Relaxed surfaces of NbGd7GaV7O32 (Cm)

Miller indices refer to the conventional cell with roughly a = 14.3 Å, b = 14.3 Å, c = 9.6 Å, beta = 138.5°. A slab's termination, or an adsorbate's site, needn't be the most stable one. Unless it was free, the lattice is the bulk crystal's, which may come from another functional.

A (010) slab (2 Ga, 14 Gd, 2 Nb, 64 O and 14 V atoms, net moment 14 μB), relaxed in r2SCAN with the first 40 atoms held:
96
Lattice="9.505 0 0 -1.1473 9.5465 0 0 0 28.9331" pbc="T T F"
Gd 0.028 0.021 12.806
O 2.249 0.554 12.806
O 7.385 1.146 12.806
V 5.705 1.271 12.806
O 0.267 2.35 12.806
Ga 2.073 2.353 12.806
O 5.441 3.007 12.806
Gd 7.945 3.558 12.806
Nb 4.128 4.575 12.806
O 6.213 5.383 12.806
O 2.413 5.788 12.806
V 0.646 5.852 12.806
V 6.239 7.145 12.806
O 0.292 7.497 12.806
O 4.616 7.492 12.806
Gd 2.506 8.427 12.806
O 3.053 3.391 14.021
O 4.992 0.483 14.123
O -0.137 5.086 14.107
O 7.035 7.905 14.12
O 4.49 5.222 14.81
O 7.518 3.23 15.057
O 2.248 7.952 15.069
O 0.286 0.35 15.217
V 5.181 5.965 16.228
O 7.085 0.689 16.343
Gd 3.107 3.567 16.314
O 6.874 5.898 16.33
O -0.2 7.207 16.349
O 2.695 1.125 16.403
O 5.126 2.433 16.384
V 6.828 2.378 16.362
O 0.769 2.875 16.375
Gd 8.911 4.77 16.363
O 1.759 5.462 16.39
V 1.502 7.151 16.371
O 4.947 7.648 16.358
Gd 7.285 8.34 16.419
Gd 3.585 9.543 16.37
V 1.003 1.192 16.505
O 0.29 0.367 7.941
O 7.602 3.285 7.947
O 2.296 8.036 7.934
O 4.483 5.142 8.213
O -0.217 7.171 9.034
O 7.049 0.679 9.064
O 5.112 2.434 9.086
V 6.841 2.408 9.136
O 1.747 5.451 9.094
V 1.521 7.173 9.123
V 1.014 1.193 9.174
O 2.746 1.187 9.159
O 0.812 2.922 9.176
Gd 8.91 4.746 9.279
O 6.909 5.934 9.299
O 4.985 7.691 9.26
Gd 7.337 8.396 9.302
Gd 3.56 9.539 9.27
Gd 3.132 3.606 9.394
V 5.203 5.992 9.428
O 0.295 0.36 10.509
O 7.517 3.19 10.523
O 2.193 7.957 10.507
O 4.472 5.224 10.862
O 4.995 0.475 11.484
O -0.143 5.086 11.499
O 7.046 7.918 11.499
O 3.045 3.376 11.593
O 4.459 5.115 17.526
O 7.557 3.198 17.671
O 2.23 7.994 17.678
O 0.268 0.402 17.859
O 5.183 0.321 18.63
O 2.748 3.101 18.636
O -0.375 5.273 18.59
O 7.134 8.045 18.686
Gd 4.131 4.761 19.848
O 0.205 7.824 19.804
Nb 8.217 9.266 19.844
Gd 7.823 3.757 19.884
V 0.369 6.074 19.932
Gd 2.672 8.339 19.898
V 5.98 1.09 19.961
O 7.799 1.09 19.967
O 5.646 2.755 19.995
V 1.97 2.504 20.077
O 2.094 5.981 20.071
O 4.444 7.137 20.081
Ga 6.262 7.14 20.109
O 0.454 3.161 20.188
O 6.332 5.331 20.153
O 1.571 0.729 20.261
O 5.187 0.304 21.181
O 2.956 3.218 21.209
O -0.493 5.49 21.192
O 7.378 8.298 21.157

A (20-1) slab (2 Ga, 14 Gd, 2 Nb, 64 O and 14 V atoms, net moment 14 μB), relaxed in r2SCAN with the first 40 atoms held:
96
Lattice="9.5364 0 0 -1.0959 9.4733 0 0 0 29.1477" pbc="T T F"
O 7.05 5.933 12.59
V 5.36 6.016 12.606
O 5.084 7.685 12.59
Gd 7.455 8.367 12.637
Gd 4.859 0.108 12.714
O 5.265 2.526 12.681
V 6.968 2.476 12.723
Gd -0.451 4.839 12.714
O 1.904 5.521 12.681
V 1.659 7.206 12.723
O 7.212 0.793 12.757
Gd 3.234 3.629 12.786
O -0.041 7.256 12.757
O 2.816 1.206 12.851
V 1.119 1.255 12.935
O 0.874 2.936 12.851
O 7.687 3.311 14.029
O 4.686 5.259 13.953
O 2.406 8.017 14.029
O 0.376 0.422 14.306
O 6.999 7.855 14.842
O 5.22 0.493 14.988
O 3.038 3.409 14.956
O -0.11 5.242 14.988
O 7.79 1.052 16.242
O 0.15 7.859 16.242
V 6.056 1.238 16.273
Ga 2.245 2.519 16.313
O 5.83 2.92 16.288
Gd 8.102 3.662 16.291
Gd 4.308 4.835 16.311
O 2.231 6.127 16.288
V 0.533 6.159 16.273
V 6.461 7.252 16.291
Gd 2.707 8.469 16.291
Nb 0.232 0.261 16.396
O 2.202 0.646 16.367
O 0.389 2.262 16.367
O 6.713 5.559 16.389
O 4.751 7.307 16.389
O 7.328 8.225 7.818
O 5.23 0.506 7.922
O -0.098 5.253 7.922
O 3.365 3.777 8.021
O 2.612 0.96 8.94
O 0.654 2.705 8.94
O 6.299 5.282 8.924
O 4.523 6.864 8.924
Ga 6.411 7.196 8.95
O 7.644 1.473 9.039
V 2.344 2.631 9.015
O 0.585 7.762 9.039
V 5.913 1.353 9.166
Gd 8.031 3.778 9.205
V 0.664 6.029 9.166
Gd 2.83 8.412 9.205
Gd 8.406 9.435 9.154
O 5.495 3.033 9.332
Nb 4.35 4.882 9.288
O 2.381 5.807 9.332
O 5.301 0.39 10.476
O 2.934 3.293 10.467
O -0.222 5.31 10.476
O 7.153 8.028 10.464
O 4.589 5.15 11.259
O 7.734 3.274 11.413
O 2.364 8.059 11.413
O 0.444 0.499 11.584
O 7.367 8.268 17.431
O 5.269 0.504 17.594
O 3.056 3.43 17.648
O -0.105 5.292 17.594
O 0.459 0.515 18.398
O 7.726 3.312 18.571
O 4.725 5.303 18.586
O 2.403 8.055 18.571
Gd 7.535 8.457 19.719
Gd 4.902 0.128 19.827
V 1.19 1.336 19.819
Gd 3.335 3.743 19.762
Gd -0.436 4.884 19.827
O 2.896 1.293 19.917
O 0.952 3.025 19.917
V 5.414 6.077 19.949
O 7.266 0.823 19.992
O 5.303 2.529 20.041
V 7.035 2.539 19.959
O 1.903 5.559 20.041
O 7.159 6.082 19.953
O -0.018 7.313 19.992
V 1.714 7.28 19.959
O 5.219 7.81 19.953
O 0.435 0.489 21.012
O 7.802 3.4 21.153
O 4.68 5.253 21.17
O 2.481 8.141 21.153
